Relaxed point defects in TaW3 (C2/m)

Each is one defect in a periodic cell, named by the atoms that it adds and removes. Nearby atoms may have rearranged, and its site needn't be the most stable one. Unless it was free, the lattice is the bulk crystal's, which may come from another functional.

Cu in place of one Ta atom (CuTa11W36), relaxed in PBEsol:
48
Lattice="-10.0635 0 0.012 11.0597 4.7659 8.0369 -22.1195 0 -16.0737" pbc="T T T"
W -28.727 0 -15.534
Cu -21.618 0 -14.585
W -24.591 0 -13.552
W -17.599 0 -12.539
W -22.627 1.572 -12.539
W -20.618 0 -11.602
W -25.636 1.588 -11.571
W -23.647 0 -10.557
W -18.621 1.585 -10.571
W -23.653 3.183 -10.541
Ta -16.581 0 -9.543
Ta -21.615 1.595 -9.535
Ta -16.59 3.179 -9.535
W -19.581 0 -8.55
W -14.551 1.589 -8.55
W -19.58 3.187 -8.531
W -12.601 0 -7.52
W -17.648 1.591 -7.513
W -12.602 3.188 -7.506
Ta -15.599 0 -6.518
Ta -10.567 1.612 -6.524
Ta -15.601 3.181 -6.518
W -8.537 0 -5.511
W -13.552 1.592 -5.504
W -8.54 3.189 -5.517
W -11.57 0 -4.489
W -6.539 1.587 -4.495
W -11.567 3.194 -4.502
W -14.576 0 -3.526
W -9.55 1.592 -3.533
W -14.577 3.178 -3.534
W -7.567 0 -2.52
W -12.593 1.583 -2.504
W -7.561 3.181 -2.534
Ta -10.546 0 -1.468
Ta -5.53 1.586 -1.498
Ta -10.556 3.171 -1.498
W -3.49 0 -0.502
W -8.52 1.579 -0.495
W -3.492 3.177 -0.513
W -1.542 1.578 0.531
W -6.588 3.175 0.523
Ta -4.541 1.585 1.519
Ta 0.492 3.154 1.513
W 2.52 1.577 2.52
W -2.492 3.174 2.533
W 4.521 3.179 3.542
W 1.51 3.174 4.504

Cu in place of one W atom (CuTa12W35), relaxed in PBEsol:
48
Lattice="-10.0635 0 0.012 11.0597 4.7659 8.0369 -22.1195 0 -16.0737" pbc="T T T"
Cu -28.75 0 -15.527
Ta -21.587 0 -14.579
W -24.619 0 -13.549
W -17.614 0 -12.54
W -22.634 1.586 -12.54
W -20.604 0 -11.573
W -25.637 1.586 -11.57
W -23.656 0 -10.552
W -18.619 1.594 -10.551
W -23.653 3.176 -10.552
Ta -16.584 0 -9.544
Ta -21.624 1.587 -9.545
Ta -16.593 3.198 -9.519
W -19.572 3.173 -8.551
W -19.576 0 -8.542
W -14.555 1.595 -8.544
W -12.607 0 -7.521
W -17.639 1.6 -7.511
W -12.599 3.179 -7.521
Ta -15.6 0 -6.516
Ta -10.56 1.591 -6.531
Ta -15.617 3.195 -6.532
W -8.525 0 -5.499
W -13.556 1.589 -5.501
W -8.522 3.174 -5.5
W -11.575 0 -4.498
W -6.538 1.594 -4.498
W -11.574 3.18 -4.503
W -14.582 0 -3.52
W -9.548 1.586 -3.532
W -14.577 3.18 -3.534
W -7.563 0 -2.509
W -12.594 1.59 -2.515
W -7.559 3.172 -2.514
Ta -10.55 0 -1.502
Ta -5.533 1.568 -1.482
Ta -10.565 3.179 -1.508
W -3.47 0 -0.512
W -8.512 1.593 -0.514
W -3.495 3.171 -0.508
W -1.539 1.587 0.516
W -6.58 3.166 0.526
Ta -4.557 1.571 1.504
Ta 0.5 3.175 1.506
W 2.537 1.592 2.537
W -2.496 3.177 2.535
W 4.522 3.172 3.539
W 1.512 3.179 4.505
